Relaxed structures from a DFT study of Sc7Cl12 (R-3)

They can include metastable forms and reference structures, such as a clean host or a free molecule. Learned potentials proposed many of the starting structures, and made any amorphous part.

A crystal (Sc7Cl12), relaxed in rev-vdW-DF2:
{"group": "R-3", "cell": {"a": 12.835, "c": 8.732}, "sites": [["Cl", "18f", 0.0237, 0.5887, 0.665], ["Cl", "18f", 0.051, 0.1854, 0.3389], ["Sc", "3b", 0, 0, 0.5], ["Sc", "18f", 0.0472, 0.1676, 0.8414]]}

A crystal (Sc7Cl12, net moment 1.1 μB), relaxed in rev-vdW-DF2:
{"group": "R-3", "cell": {"a": 12.853, "c": 8.738}, "sites": [["Cl", "18f", 0.0234, 0.5881, 0.6643], ["Cl", "18f", 0.051, 0.1848, 0.3381], ["Sc", "3b", 0, 0, 0.5], ["Sc", "18f", 0.0468, 0.1671, 0.8426]]}
